Relaxed crystal structures

Al4Ge3 (Fd-3m), relaxed in r2SCAN:
{"group": "Fd-3m", "origin": 2, "cell": {"a": 10.652}, "sites": [["Al", "32e", 0.2623, 0.2623, 0.2623], ["Ge", "8a", 0.125, 0.125, 0.125], ["Ge", "16d", 0.5, 0.5, 0.5]]}

Al4Ge3 (R-3m), relaxed in r2SCAN:
{"group": "R-3m", "cell": {"a": 4.107, "c": 31.384}, "sites": [["Al", "6c", 0, 0, 0.298], ["Al", "6c", 0, 0, 0.1353], ["Ge", "3a", 0, 0, 0], ["Ge", "6c", 0, 0, 0.2198]]}

Al4Ge3 (Imm2), relaxed in r2SCAN:
{"group": "Imm2", "cell": {"a": 4.101, "b": 12.368, "c": 5.958}, "sites": [["Ge", "2a", 0, 0, 0], ["Ge", "4d", 0, 0.332, -0.0015], ["Al", "2b", 0.5, 0, 0.2599], ["Al", "4d", 0.5, 0.3286, 0.2434], ["Al", "2b", 0.5, 0, 0.7387]]}

Al4Ge3 (Amm2), relaxed in r2SCAN:
{"group": "Amm2", "cell": {"a": 4.003, "b": 4.002, "c": 182.319}, "sites": [["Ge", "2a", 0, 0, 0], ["Ge", "2b", 0.5, 0, 0.0086], ["Ge", "2b", 0.5, 0, 0.5164], ["Ge", "2a", 0, 0, 0.5243], ["Ge", "2a", 0, 0, 0.0321], ["Ge", "2b", 0.5, 0, 0.0399], ["Ge", "2b", 0.5, 0, 0.5477], ["Ge", "2a", 0, 0, 0.5555], ["Ge", "2a", 0, 0, 0.0633], ["Ge", "2b", 0.5, 0, 0.0711], ["Ge", "2b", 0.5, 0, 0.5789], ["Ge", "2a", 0, 0, 0.5866], ["Ge", "2a", 0, 0, 0.0944], ["Ge", "2b", 0.5, 0, 0.1022], ["Ge", "2b", 0.5, 0, 0.61], ["Ge", "2a", 0, 0, 0.6178], ["Ge", "2a", 0, 0, 0.1256], ["Ge", "2b", 0.5, 0, 0.1334], ["Ge", "2b", 0.5, 0, 0.6412], ["Ge", "2a", 0, 0, 0.649], ["Ge", "2a", 0, 0, 0.1568], ["Ge", "2b", 0.5, 0, 0.1646], ["Ge", "2b", 0.5, 0, 0.6724], ["Ge", "2a", 0, 0, 0.6802], ["Ge", "2a", 0, 0, 0.188], ["Ge", "2b", 0.5, 0, 0.1958], ["Ge", "2b", 0.5, 0, 0.7036], ["Ge", "2a", 0, 0, 0.7114], ["Ge", "2a", 0, 0, 0.2192], ["Ge", "2b", 0.5, 0, 0.227], ["Ge", "2b", 0.5, 0, 0.7348], ["Ge", "2a", 0, 0, 0.7427], ["Ge", "2a", 0, 0, 0.2513], ["Al", "2b", 0.5, 0, 0.2606], ["Al", "2a", 0, 0, 0.7616], ["Al", "2a", 0, 0, 0.2722], ["Al", "2b", 0.5, 0, 0.7718], ["Al", "2b", 0.5, 0, 0.2829], ["Al", "2a", 0, 0, 0.7829], ["Al", "2a", 0, 0, 0.2939], ["Al", "2b", 0.5, 0, 0.7938], ["Al", "2b", 0.5, 0, 0.3048], ["Al", "2a", 0, 0, 0.8048], ["Al", "2a", 0, 0, 0.3157], ["Al", "2b", 0.5, 0, 0.8157], ["Al", "2b", 0.5, 0, 0.3266], ["Al", "2a", 0, 0, 0.8266], ["Al", "2a", 0, 0, 0.3375], ["Al", "2b", 0.5, 0, 0.8375], ["Al", "2b", 0.5, 0, 0.3484], ["Al", "2a", 0, 0, 0.8484], ["Al", "2a", 0, 0, 0.3593], ["Al", "2b", 0.5, 0, 0.8593], ["Al", "2b", 0.5, 0, 0.3702], ["Al", "2a", 0, 0, 0.8702], ["Al", "2a", 0, 0, 0.3811], ["Al", "2b", 0.5, 0, 0.8811], ["Al", "2b", 0.5, 0, 0.392], ["Al", "2a", 0, 0, 0.892], ["Al", "2a", 0, 0, 0.4029], ["Al", "2b", 0.5, 0, 0.9029], ["Al", "2b", 0.5, 0, 0.4138], ["Al", "2a", 0, 0, 0.9138], ["Al", "2a", 0, 0, 0.4247], ["Al", "2b", 0.5, 0, 0.9247], ["Al", "2b", 0.5, 0, 0.4356], ["Al", "2a", 0, 0, 0.9356], ["Al", "2a", 0, 0, 0.4465], ["Al", "2b", 0.5, 0, 0.9465], ["Al", "2b", 0.5, 0, 0.4574], ["Al", "2a", 0, 0, 0.9574], ["Al", "2a", 0, 0, 0.4683], ["Al", "2b", 0.5, 0, 0.9683], ["Al", "2b", 0.5, 0, 0.4794], ["Al", "2a", 0, 0, 0.979], ["Al", "2a", 0, 0, 0.4907], ["Al", "2b", 0.5, 0, 0.9896]]}

Al4Ge3 (P-4), relaxed in r2SCAN:
{"group": "P-4", "cell": {"a": 4.009, "c": 91.286}, "sites": [["Ge", "1a", 0, 0, 0], ["Ge", "2g", 0, 0.5, 0.0156], ["Ge", "2f", 0.5, 0.5, 0.0311], ["Ge", "2g", 0.5, 0, 0.0467], ["Ge", "2e", 0, 0, 0.0622], ["Ge", "2g", 0, 0.5, 0.0778], ["Ge", "2f", 0.5, 0.5, 0.0933], ["Ge", "2g", 0.5, 0, 0.1089], ["Ge", "2e", 0, 0, 0.1244], ["Ge", "2g", 0, 0.5, 0.14], ["Ge", "2f", 0.5, 0.5, 0.1555], ["Ge", "2g", 0.5, 0, 0.1711], ["Ge", "2e", 0, 0, 0.1867], ["Ge", "2g", 0, 0.5, 0.2022], ["Ge", "2f", 0.5, 0.5, 0.2178], ["Ge", "2g", 0.5, 0, 0.2337], ["Ge", "2e", 0, 0, 0.2495], ["Al", "4h", 0.2542, 0.2621, 0.2725], ["Al", "4h", 0.2463, 0.7542, 0.2939], ["Al", "4h", 0.2494, 0.2505, 0.3156], ["Al", "4h", 0.2494, 0.7503, 0.3373], ["Al", "4h", 0.25, 0.25, 0.359], ["Al", "4h", 0.2498, 0.7501, 0.3807], ["Al", "4h", 0.2499, 0.2499, 0.4024], ["Al", "4h", 0.2498, 0.75, 0.4241], ["Al", "4h", 0.25, 0.2499, 0.4458], ["Al", "4h", 0.2499, 0.7501, 0.4675], ["Al", "4h", 0.2502, 0.25, 0.4892]]}

Al4Ge3 (P-4m2), relaxed in r2SCAN:
{"group": "P-4m2", "cell": {"a": 4.014, "c": 91.521}, "sites": [["Ge", "1a", 0, 0, 0], ["Ge", "2g", 0, 0.5, 0.0155], ["Ge", "2f", 0.5, 0.5, 0.031], ["Ge", "2g", 0.5, 0, 0.0465], ["Ge", "2e", 0, 0, 0.062], ["Ge", "2g", 0, 0.5, 0.0775], ["Ge", "2f", 0.5, 0.5, 0.093], ["Ge", "2g", 0.5, 0, 0.1085], ["Ge", "2e", 0, 0, 0.124], ["Ge", "2g", 0, 0.5, 0.1395], ["Ge", "2f", 0.5, 0.5, 0.155], ["Ge", "2g", 0.5, 0, 0.1705], ["Ge", "2e", 0, 0, 0.1861], ["Ge", "2g", 0, 0.5, 0.2015], ["Ge", "2f", 0.5, 0.5, 0.2172], ["Ge", "2g", 0.5, 0, 0.2326], ["Al", "2e", 0, 0, 0.2479], ["Ge", "2g", 0, 0.5, 0.2653], ["Al", "2e", 0, 0, 0.2838], ["Al", "2f", 0.5, 0.5, 0.2835], ["Al", "2g", 0, 0.5, 0.3062], ["Al", "2g", 0.5, 0, 0.3048], ["Al", "2e", 0, 0, 0.3271], ["Al", "2f", 0.5, 0.5, 0.3273], ["Al", "2g", 0, 0.5, 0.3489], ["Al", "2g", 0.5, 0, 0.3487], ["Al", "2e", 0, 0, 0.3704], ["Al", "2f", 0.5, 0.5, 0.3704], ["Al", "2g", 0, 0.5, 0.392], ["Al", "2g", 0.5, 0, 0.3919], ["Al", "2e", 0, 0, 0.4135], ["Al", "2f", 0.5, 0.5, 0.4136], ["Al", "2g", 0, 0.5, 0.4352], ["Al", "2g", 0.5, 0, 0.4352], ["Al", "2e", 0, 0, 0.4568], ["Al", "2f", 0.5, 0.5, 0.4568], ["Al", "2g", 0, 0.5, 0.4784], ["Al", "2g", 0.5, 0, 0.4784], ["Al", "1d", 0, 0, 0.5], ["Al", "1c", 0.5, 0.5, 0.5]]}

Al4Ge3 (P2/m), relaxed in r2SCAN:
{"group": "P2/m", "cell": {"a": 5.665, "b": 4.012, "c": 59.441, "beta": 88.77}, "sites": [["Ge", "2m", 0.121, 0, 0.0169], ["Ge", "2n", 0.3712, 0.5, 0.0169], ["Ge", "2n", 0.6134, 0.5, 0.0506], ["Ge", "2m", 0.8636, 0, 0.0507], ["Ge", "2m", 0.1056, 0, 0.0846], ["Ge", "2n", 0.3558, 0.5, 0.0844], ["Ge", "2n", 0.5981, 0.5, 0.1181], ["Ge", "2m", 0.8482, 0, 0.1185], ["Ge", "2m", 0.0898, 0, 0.1524], ["Ge", "2n", 0.3401, 0.5, 0.1518], ["Ge", "2n", 0.5849, 0.5, 0.1853], ["Ge", "2m", 0.8339, 0, 0.1865], ["Ge", "2m", 0.066, 0, 0.2213], ["Ge", "2n", 0.3145, 0.5, 0.2178], ["Ge", "2n", 0.5341, 0.5, 0.2531], ["Al", "2m", 0.8098, 0, 0.2564], ["Al", "2n", 0.2769, 0.5, 0.2877], ["Al", "2n", 0.7941, 0.5, 0.2886], ["Al", "2m", 0.0333, 0, 0.3094], ["Al", "2m", 0.5337, 0, 0.3113], ["Al", "2n", 0.2829, 0.5, 0.3347], ["Al", "2n", 0.787, 0.5, 0.335], ["Al", "2m", 0.0333, 0, 0.358], ["Al", "2m", 0.5318, 0, 0.3579], ["Al", "2n", 0.28, 0.5, 0.3818], ["Al", "2n", 0.7791, 0.5, 0.382], ["Al", "2m", 0.0248, 0, 0.4054], ["Al", "2m", 0.5248, 0, 0.4056], ["Al", "2n", 0.2691, 0.5, 0.4292], ["Al", "2n", 0.7695, 0.5, 0.4292], ["Al", "2m", 0.0133, 0, 0.4527], ["Al", "2m", 0.5129, 0, 0.4527], ["Al", "2n", 0.2566, 0.5, 0.4763], ["Al", "2n", 0.7566, 0.5, 0.4764], ["Al", "1c", 0, 0, 0.5], ["Al", "1g", 0.5, 0, 0.5]]}

Al4Ge3 (I-4m2), relaxed in r2SCAN:
{"group": "I-4m2", "cell": {"a": 4.153, "c": 17.69}, "sites": [["Ge", "2a", 0, 0, 0], ["Ge", "4e", 0, 0, 0.3367], ["Al", "4f", 0, 0.5, 0.0722], ["Al", "2c", 0, 0.5, 0.25], ["Al", "2d", 0, 0.5, 0.75]]}

Al4Ge3 (Amm2), relaxed in r2SCAN:
{"group": "Amm2", "cell": {"a": 4.004, "b": 4.006, "c": 186.22}, "sites": [["Ge", "2a", 0, 0, 0], ["Al", "2b", 0.5, 0, 0.0088], ["Ge", "2b", 0.5, 0, 0.5162], ["Al", "2a", 0, 0, 0.5242], ["Ge", "2a", 0, 0, 0.0326], ["Ge", "2b", 0.5, 0, 0.0402], ["Ge", "2b", 0.5, 0, 0.5479], ["Ge", "2a", 0, 0, 0.5556], ["Ge", "2a", 0, 0, 0.0632], ["Ge", "2b", 0.5, 0, 0.0709], ["Ge", "2b", 0.5, 0, 0.5785], ["Ge", "2a", 0, 0, 0.5861], ["Ge", "2a", 0, 0, 0.0938], ["Ge", "2b", 0.5, 0, 0.1014], ["Ge", "2b", 0.5, 0, 0.609], ["Ge", "2a", 0, 0, 0.6167], ["Ge", "2a", 0, 0, 0.1243], ["Ge", "2b", 0.5, 0, 0.1319], ["Ge", "2b", 0.5, 0, 0.6396], ["Ge", "2a", 0, 0, 0.6472], ["Ge", "2a", 0, 0, 0.1548], ["Ge", "2b", 0.5, 0, 0.1625], ["Ge", "2b", 0.5, 0, 0.6701], ["Ge", "2a", 0, 0, 0.6777], ["Ge", "2a", 0, 0, 0.1854], ["Ge", "2b", 0.5, 0, 0.193], ["Ge", "2b", 0.5, 0, 0.7006], ["Ge", "2a", 0, 0, 0.7083], ["Ge", "2a", 0, 0, 0.2159], ["Ge", "2b", 0.5, 0, 0.2235], ["Ge", "2b", 0.5, 0, 0.7312], ["Ge", "2a", 0, 0, 0.7389], ["Ge", "2a", 0, 0, 0.2465], ["Al", "2b", 0.5, 0, 0.2549], ["Ge", "2b", 0.5, 0, 0.7629], ["Al", "2a", 0, 0, 0.7703], ["Ge", "2a", 0, 0, 0.2791], ["Al", "2b", 0.5, 0, 0.2881], ["Al", "2a", 0, 0, 0.7882], ["Al", "2a", 0, 0, 0.2992], ["Al", "2b", 0.5, 0, 0.7986], ["Al", "2b", 0.5, 0, 0.3096], ["Al", "2a", 0, 0, 0.8096], ["Al", "2a", 0, 0, 0.3203], ["Al", "2b", 0.5, 0, 0.8202], ["Al", "2b", 0.5, 0, 0.3309], ["Al", "2a", 0, 0, 0.8309], ["Al", "2a", 0, 0, 0.3416], ["Al", "2b", 0.5, 0, 0.8416], ["Al", "2b", 0.5, 0, 0.3522], ["Al", "2a", 0, 0, 0.8522], ["Al", "2a", 0, 0, 0.3629], ["Al", "2b", 0.5, 0, 0.8629], ["Al", "2b", 0.5, 0, 0.3736], ["Al", "2a", 0, 0, 0.8736], ["Al", "2a", 0, 0, 0.3842], ["Al", "2b", 0.5, 0, 0.8842], ["Al", "2b", 0.5, 0, 0.3949], ["Al", "2a", 0, 0, 0.8949], ["Al", "2a", 0, 0, 0.4055], ["Al", "2b", 0.5, 0, 0.9055], ["Al", "2b", 0.5, 0, 0.4162], ["Al", "2a", 0, 0, 0.9162], ["Al", "2a", 0, 0, 0.4269], ["Al", "2b", 0.5, 0, 0.9269], ["Al", "2b", 0.5, 0, 0.4375], ["Al", "2a", 0, 0, 0.9375], ["Al", "2a", 0, 0, 0.4481], ["Al", "2b", 0.5, 0, 0.9482], ["Al", "2b", 0.5, 0, 0.4589], ["Al", "2a", 0, 0, 0.9588], ["Al", "2a", 0, 0, 0.4695], ["Al", "2b", 0.5, 0, 0.9695], ["Al", "2b", 0.5, 0, 0.4805], ["Al", "2a", 0, 0, 0.9799], ["Al", "2a", 0, 0, 0.491], ["Al", "2b", 0.5, 0, 0.9909]]}

Al4Ge3 (P-4m2), no spin, relaxed in r2SCAN:
{"group": "P-4m2", "cell": {"a": 4.014, "c": 25.866}, "sites": [["Ge", "1a", 0, 0, 0], ["Ge", "2g", 0, 0.5, 0.0548], ["Ge", "2f", 0.5, 0.5, 0.1103], ["Ge", "2g", 0.5, 0, 0.1648], ["Al", "2e", 0, 0, 0.219], ["Ge", "2g", 0, 0.5, 0.2803], ["Al", "2e", 0, 0, 0.3462], ["Al", "2f", 0.5, 0.5, 0.345], ["Al", "2g", 0, 0.5, 0.4253], ["Al", "2g", 0.5, 0, 0.4199], ["Al", "1d", 0, 0, 0.5], ["Al", "1c", 0.5, 0.5, 0.5]]}

Al4Ge3 (C2221), relaxed in r2SCAN:
{"group": "C222_1", "cell": {"a": 5.95, "b": 17.375, "c": 5.852}, "sites": [["Ge", "4a", 0.2617, 0, 0], ["Ge", "8c", 0.2565, 0.3309, -0.0051], ["Al", "4b", 0, 0.0832, 0.25], ["Al", "4b", 0, 0.9133, 0.25], ["Al", "4b", 0, 0.2544, 0.25], ["Al", "4b", 0, 0.5896, 0.25]]}

Al4Ge3 (Pnnm), relaxed in r2SCAN:
{"group": "Pnnm", "cell": {"a": 6.836, "b": 6.871, "c": 12.978}, "sites": [["Al", "4e", 0, 0, 0.1052], ["Al", "4g", 0.1634, 0.3691, 0], ["Al", "8h", 0.1339, 0.3452, 0.3325], ["Ge", "4g", 0.2114, 0.7396, 0], ["Ge", "8h", 0.2316, 0.72, 0.3318]]}
